Relaxed structures: amorphous Fe60Co21B19

A learned potential made each cell by melting and quenching, and DFT then relaxed it at 0 K.

A cell of the glass, with its volume free (19 B, 21 Co and 60 Fe atoms), relaxed in r2SCAN:
100
Lattice="10.1429 0 0 0 10.1429 0 0 0 10.1429" pbc="T T T"
Co 0.517 1.877 0.109
Fe 8.477 4.279 0.133
Fe 6.469 2.412 0.195
B 8.22 8.147 0.429
Fe 7.581 10.138 0.351
B 6.281 4.496 0.471
Fe 3.284 5.776 0.534
Co 4.239 1.509 0.568
Fe 1.445 7.88 0.582
B 5.443 7.494 0.686
Co 5.069 9.519 0.765
Co 7.366 6.329 0.851
Fe 10.023 9.821 0.85
B 2.269 1.406 1.075
Fe 8.606 1.825 1.179
Fe 2.461 3.46 1.247
Fe 0.987 5.588 1.439
Fe 2.563 9.656 1.947
Co 4.803 3.635 1.969
Fe 9.991 3.616 2.006
Fe 5.481 5.886 2.049
Fe 9.396 7.531 2.017
B 8.991 5.44 2.078
Fe 3.924 7.655 2.059
Fe 6.765 8.44 2.145
Co 6.135 1.223 2.347
Fe 7.235 3.815 2.309
B 1.885 7.16 2.466
Fe 0.834 1.34 2.659
Fe 8.656 0.174 2.983
Fe 3.397 1.791 2.977
B 8.794 2.394 3.033
Fe 3.167 5.448 3.093
Co 0.788 8.847 3.146
Fe 4.638 9.652 3.119
Fe 7.643 6.371 3.465
Co 1.492 3.773 3.571
B 5.516 2.754 3.679
Fe 0.398 6.199 3.809
Fe 8.717 4.253 4.117
Fe 5.264 7.376 4.234
Fe 7.357 1.82 4.273
Fe 5.775 4.907 4.257
Fe 2.658 7.684 4.323
Co 8.806 8.309 4.301
B 0.167 0.073 4.422
Fe 6.725 9.497 4.537
Fe 9.866 2.139 4.69
Fe 3.831 3.609 4.724
Co 2.394 10.056 4.714
Fe 4.961 1.131 4.958
B 2.102 5.117 4.963
B 4.37 9.172 5.041
Fe 2.021 2.17 5.289
B 7.169 7.346 5.284
Fe 3.828 5.934 5.6
Fe 0.33 4.309 5.699
Co 8.727 0.255 5.763
Fe 6.13 3.069 5.793
Co 9.176 6.487 5.828
Fe 0.564 8.612 5.9
B 0.574 0.716 6.014
Fe 7.486 5.016 6.135
B 6.819 1.027 6.189
B 3.843 0.092 6.311
Co 1.464 6.457 6.428
Fe 8.404 2.612 6.604
Co 3.447 8.23 6.608
Fe 5.779 9.364 6.709
Fe 5.919 6.679 6.831
Fe 3.802 2.135 6.934
Fe 8.184 8.399 6.869
Co 2.358 4.206 7.006
Fe 4.84 4.419 7.147
Fe 2.102 0.325 7.249
Fe 0.709 2.514 7.448
B 9.924 7.036 7.652
Fe 9.485 4.733 7.858
Co 5.894 1.954 7.986
B 4.841 7.904 8.019
Co 7.572 0.279 8.053
Fe 9.97 0.346 8.063
Fe 3.531 6.195 8.05
Fe 1.56 8.324 8.145
Fe 6.917 4.121 8.394
Fe 7.872 6.471 8.387
Fe 4.179 10.052 8.462
Fe 1.4 6.134 8.905
Fe 8.677 2.292 8.965
Co 9.357 8.545 8.998
Fe 2.671 2.274 9.093
B 2.722 4.427 9.073
Fe 6.483 8.376 9.201
Fe 5.537 6.069 9.341
B 5.924 0.479 9.423
Co 4.577 3.844 9.598
Co 0.782 4.041 9.625
Fe 3.645 8.019 9.671
Fe 2.066 10.113 9.727
Co 9.553 6.383 10.015

A cell of the glass, with its volume free (19 B, 21 Co and 60 Fe atoms), relaxed in r2SCAN:
100
Lattice="10.1498 0 0 0 10.1498 0 0 0 10.1498" pbc="T T T"
Fe 4.95 1.051 0.112
Fe 5.063 3.934 0.069
Fe 5.008 6.436 0.202
B 7.085 0.368 0.44
Fe 2.421 0.275 0.505
Fe 9.32 1.174 0.503
Fe 2.956 2.788 0.791
Fe 5.745 8.838 0.756
Fe 7.003 2.363 0.948
B 9.152 7.67 0.905
Fe 9.117 5.517 1.073
Fe 0.315 9.242 1.219
Fe 2.808 5.301 1.325
Fe 7.202 7.088 1.334
Fe 3.366 7.933 1.28
Fe 1.117 6.975 1.407
B 5.079 2.492 1.585
B 8.584 3.375 1.597
Fe 0.442 3.542 1.574
Fe 6.861 4.686 1.588
B 4.127 9.858 1.567
Fe 7.974 9.343 2.087
Co 1.22 1.408 2.168
Co 6.032 0.638 2.292
Fe 4.61 4.241 2.448
Fe 4.948 6.627 2.628
Fe 3.772 1.403 2.749
Fe 8.537 1.601 2.767
Co 9.204 7.396 2.905
Fe 2.331 9.448 2.852
Fe 2.359 3.543 3.057
B 7.867 5.921 3.064
Co 5.016 8.908 3.215
Fe 0.389 5.274 3.31
B 0.845 7.927 3.327
Co 6.331 2.71 3.356
Fe 10.055 10.052 3.55
Fe 8.409 4.009 3.572
Fe 2.689 6.94 3.587
Co 6.893 7.618 3.783
Co 0.305 2.652 4.007
Fe 6.122 5.223 4.253
Fe 7.384 0.123 4.394
B 3.85 5.22 4.379
Co 4.184 3.218 4.544
Fe 2.179 1.27 4.725
Co 5.14 0.978 4.76
Co 1.424 8.794 5.011
Fe 3.678 9.282 4.996
Co 8.313 6.012 5.149
Fe 8.867 8.445 5.114
Fe 1.927 4.173 5.249
Co 4.728 6.946 5.169
Co 8.558 2.02 5.34
Fe 0.574 6.599 5.256
B 2.715 6.081 5.504
Fe 6.297 3.314 5.647
Fe 9.739 4.212 5.921
Fe 6.207 8.686 5.873
Fe 0.118 0.368 5.954
B 0.616 2.364 5.981
Fe 6.586 1.179 6.628
Fe 3.812 2.212 6.569
Co 3.972 4.948 6.647
Co 6.467 5.649 6.7
Co 3.003 7.598 6.767
Fe 2.227 9.788 7.011
Co 4.502 9.908 7.045
Co 0.161 8.16 7.055
Co 8.389 9.883 7.18
B 1.368 1.405 7.376
Fe 1.683 3.358 7.394
Fe 1.407 5.779 7.374
Fe 7.856 3.712 7.461
Fe 7.799 7.63 7.554
Fe 9.442 1.917 7.762
Fe 5.165 7.337 7.837
Fe 5.448 3.346 7.964
Fe 9.155 5.778 7.965
B 10.044 3.961 8.076
B 5.187 1.268 8.186
B 1.782 8.147 8.297
B 4.823 5.346 8.465
Fe 6.265 9.552 8.589
Fe 3.114 1.418 8.667
Co 0.686 9.992 8.817
Fe 7.259 1.56 8.89
Co 3.141 4.138 8.926
Fe 6.883 5.522 9.11
Fe 3.728 8.958 9.146
Fe 2.908 6.548 9.213
Fe 0.166 7.392 9.344
B 6.919 3.518 9.414
B 6.668 7.606 9.427
Fe 0.987 2.362 9.471
B 8.319 6.96 9.633
Fe 8.878 3.579 9.73
Fe 0.98 4.887 9.699
Fe 8.357 9.128 9.727
B 1.828 8.416 10.041

A cell of the glass, with its volume free (19 B, 21 Co and 60 Fe atoms), relaxed in r2SCAN:
100
Lattice="10.1676 0 0 0 10.1676 0 0 0 10.1676" pbc="T T T"
B 1.646 7.597 0.04
Co 6.777 5.479 0.324
Fe 0.731 3.83 0.538
Fe 4.426 4.114 0.545
Fe 5.18 0.184 0.729
Fe 3.579 6.853 0.742
Fe 10.072 8.722 0.669
Fe 2.245 1.438 0.769
Fe 7.725 1.614 0.795
B 5.648 2.267 0.963
Fe 0.207 6.37 1.123
Fe 8.479 4.164 1.262
B 2.661 3.436 1.358
B 9.215 0.221 1.512
Fe 8.134 6.879 1.577
Fe 7.404 9.214 1.611
Fe 2.205 5.364 1.939
Fe 9.813 2.214 1.952
Fe 1.993 8.157 2.03
Co 5.366 6.141 2.054
Fe 6.155 3.746 2.161
Co 0.936 0.168 2.328
Co 5 8.474 2.345
Co 3.349 10.079 2.271
Fe 4.034 2.159 2.421
Fe 6.211 1.106 2.668
B 6.802 7.656 2.943
Fe 10.15 4.605 2.983
Fe 1.648 2.826 3.1
Fe 9.49 8.614 3.113
Co 3.86 4.33 3.171
B 1.02 6.687 3.177
Fe 7.493 5.466 3.295
B 9.392 6.488 3.267
Fe 8.572 0.72 3.42
Fe 7.87 3.003 3.525
Co 3.264 6.815 3.637
B 2.65 1.034 3.797
B 5.529 5.05 3.858
B 9.822 2.737 4.039
Co 6.709 9.323 4.28
Co 5.638 6.967 4.361
Co 3.843 8.977 4.429
Fe 0.515 0.861 4.509
Co 4.717 0.949 4.535
Fe 1.525 8.721 4.509
B 6.918 1.286 4.588
Fe 1.874 5.108 4.628
Fe 5.678 3.065 4.698
Co 8.016 7.323 4.68
Fe 3.158 2.903 4.977
Co 0.205 6.818 5.02
Fe 9.194 4.7 5.1
Fe 6.896 4.977 5.583
Fe 9.019 9.345 5.577
Co 2.479 0.765 5.82
Fe 8.557 2.065 5.781
Fe 0.74 3.157 5.756
Fe 4.46 5.267 5.77
B 4.375 0.014 6.246
B 6.586 6.862 6.157
Fe 4.886 8.066 6.27
Fe 6.46 0.515 6.414
Fe 2.518 6.735 6.465
Co 0.65 8.239 6.815
Fe 4.311 2.15 6.996
Fe 2.586 4.338 7.044
Fe 8.686 6.799 6.951
Fe 0.4 0.92 7.118
B 2.139 2.344 7.076
Co 6.432 3.205 7.092
Co 0.486 5.436 7.07
Fe 2.812 9.086 7.165
Co 8.591 4.075 7.315
Fe 6.893 8.45 7.403
Fe 6.64 5.873 8.087
Fe 9.051 9.396 8.089
B 6.331 1.516 8.165
Co 8.384 1.664 8.249
Fe 4.866 9.83 8.244
Co 0.463 3.171 8.261
Fe 4.664 4.484 8.268
Fe 4.225 7.119 8.273
Fe 2.643 0.949 8.504
B 2.242 7.631 8.534
Fe 0.179 7.134 8.808
Fe 1.146 9.389 8.978
Fe 2.631 3.181 9.217
Co 6.885 10.057 9.223
Fe 4.826 2.074 9.324
Fe 9.122 5.161 9.291
Fe 2.075 5.558 9.25
Fe 6.944 3.386 9.486
Fe 8.116 7.671 9.516
B 9.103 2.98 9.757
B 4.984 5.923 9.757
Fe 0.056 1.149 9.888
Fe 3.284 9.11 10.014
Fe 5.741 7.931 10.062
B 8.605 9.954 10.1

A cell of the glass, with its volume free (19 B, 21 Co and 60 Fe atoms), relaxed in r2SCAN:
100
Lattice="10.1567 0 0 0 10.1567 0 0 0 10.1567" pbc="T T T"
Fe 6.999 2.064 0.039
Co 1.305 2.28 0.094
Co 6.239 6.426 0.1
Fe 3.051 6.727 0.087
B 7.738 9.613 0.14
B 0.865 0.337 0.187
Fe 1.77 8.696 0.155
Co 4.217 4.762 0.253
Fe 1.402 4.829 0.433
Fe 6.697 4.255 0.746
Fe 8.805 6.147 0.893
Fe 5.936 0.139 1.003
Co 4.636 2.174 1.001
Fe 2.841 0.771 1.088
Fe 9.597 8.894 1.079
Co 4.048 8.733 1.183
Co 0.908 6.984 1.483
B 0.449 3.219 1.66
Co 7.261 8.169 1.671
Fe 8.116 0.657 1.769
Fe 2.475 3.068 2.017
Fe 8.602 3.098 2.002
Fe 4.958 6.579 2.104
B 2.795 7.394 2.073
Fe 0.374 1.133 2.261
Co 4.815 4.221 2.504
Fe 2.687 5.396 2.462
Co 0.054 4.988 2.608
B 5.503 8.712 2.598
Fe 1.873 9.22 2.581
Co 6.453 2.315 2.675
Fe 7.262 5.48 2.73
Fe 4.482 0.338 2.843
B 4.202 2.347 2.943
Fe 9.154 7.284 3.095
B 8.639 9.381 3.062
Fe 6.725 10.088 3.634
Co 3.754 8.189 3.655
Fe 2.52 1.098 3.813
Fe 0.542 3.067 3.9
Fe 1.473 7.043 3.918
Co 8.793 1.224 4.138
Co 0.194 9.317 4.071
Fe 8.196 3.721 4.299
B 1.705 4.932 4.335
Fe 5.951 7.463 4.308
Fe 3.121 3.385 4.405
Fe 5.89 4.345 4.537
B 7.008 1.955 4.61
Fe 5.019 1.932 4.741
Fe 3.721 5.667 4.651
Co 7.839 6.31 4.874
Fe 9.939 5.224 5.108
B 9.826 7.325 5.086
Fe 8.213 8.751 5.111
Fe 4.598 9.827 5.223
Fe 0.774 1.172 5.421
Fe 2.28 9.287 5.494
Fe 6.783 0.291 6.087
Co 9.462 3.017 6.142
Fe 3.93 7.634 6.051
Fe 5.609 5.901 6.342
Co 1.407 6.487 6.294
Fe 1.804 3.927 6.394
Fe 6.689 2.652 6.531
Fe 0.175 8.729 6.471
B 4.994 1.295 6.626
Fe 2.938 1.473 6.578
Fe 4.337 3.641 6.636
Fe 7.746 4.755 6.63
B 3.439 5.714 6.753
Fe 9.063 0.77 6.85
Fe 6.439 8.158 6.89
Fe 8.833 6.908 7.017
B 1.294 0.108 7.198
B 8.361 9.013 7.264
Fe 4.433 9.553 7.574
Fe 10.076 4.797 7.715
Fe 2.173 8.094 7.904
Fe 0.654 2.009 7.951
B 6.717 6.503 8.141
Fe 8.26 2.858 8.286
Fe 4.526 6.765 8.337
Fe 5.907 4.458 8.36
Co 2.414 5.354 8.41
Fe 7.263 0.213 8.45
Fe 5.138 1.512 8.603
Co 10.037 9.408 8.711
B 1.234 3.733 8.813
Fe 2.453 0.362 8.851
Fe 3.205 3.022 8.945
Co 8.16 5.349 8.976
Fe 0.348 6.849 9.171
Fe 8.15 7.896 9.181
B 3.681 8.552 9.304
Fe 5.853 8.575 9.407
B 5.275 3.208 9.711
B 4.335 10.15 9.801
Co 9.226 1.182 9.957
Co 9.503 3.723 10.059
